Relaxed surfaces of PtTl2 (P63/mmc)

Miller indices refer to the conventional cell with roughly a = 3.9 Å, c = 12.1 Å. A slab's termination, or an adsorbate's site, needn't be the most stable one. Unless it was free, the lattice is the bulk crystal's, which may come from another functional.

A (10-11) slab (20 Pt and 40 Tl atoms), relaxed in r2SCAN with the first 28 atoms held:
60
Lattice="7.5985 0 0 1.8996 12.7405 0 0 0 30.3689" pbc="T T F"
Tl 3.799 3.538 11.892
Tl 7.598 3.538 11.892
Pt 1.9 8.068 11.968
Pt 5.699 8.068 11.968
Pt 3.799 1.273 13.557
Pt 7.598 1.273 13.557
Tl 1.9 5.803 13.633
Tl 5.699 5.803 13.633
Tl 3.799 12.032 14.163
Tl 7.598 12.032 14.163
Tl 1.9 9.2 14.541
Tl 5.699 9.2 14.541
Tl 1.9 2.688 15.071
Tl 5.699 2.688 15.071
Pt 3.799 7.219 15.147
Pt 7.598 7.219 15.147
Pt 1.9 0.424 16.736
Pt 5.699 0.424 16.736
Tl 3.799 4.954 16.812
Tl 7.598 4.954 16.812
Tl 1.9 11.182 17.341
Tl 5.699 11.182 17.341
Tl 3.799 8.351 17.72
Tl 7.598 8.351 17.72
Tl 3.799 1.839 18.249
Tl 7.598 1.839 18.249
Pt 1.9 6.369 18.325
Pt 5.699 6.369 18.325
Tl 1.62 1.179 7.193
Tl 5.126 1.163 7.548
Tl 5.413 10.938 8.106
Tl 9.229 11.48 8.178
Tl 2.607 8.352 8.341
Tl 2.094 4.848 8.411
Tl 5.924 4.556 8.548
Pt 7.663 9.324 8.731
Pt 3.159 2.402 9.272
Pt 0.528 2.678 9.279
Pt 5.148 8.519 9.349
Pt 5.67 2.168 10.122
Tl 7.6 6.835 10.275
Tl 3.788 6.435 10.74
Tl 3.76 0.135 10.995
Tl 0.065 0.257 10.975
Tl 3.765 10.09 11.404
Tl 7.635 10.133 11.421
Pt 3.706 12.579 19.339
Pt 7.412 12.36 19.413
Tl 5.114 4.121 20.057
Tl 1.098 4.355 20.082
Pt 3.868 6.816 20.257
Tl 5.494 10.218 20.284
Tl 8.761 10.157 20.478
Pt 1.396 7.364 20.874
Tl 6.39 7.176 21.08
Tl 3.626 0.74 21.435
Tl 7.27 0.776 21.382
Pt 3.422 11.402 21.657
Tl 3.296 8.798 22.512
Tl 2.772 5.533 22.642
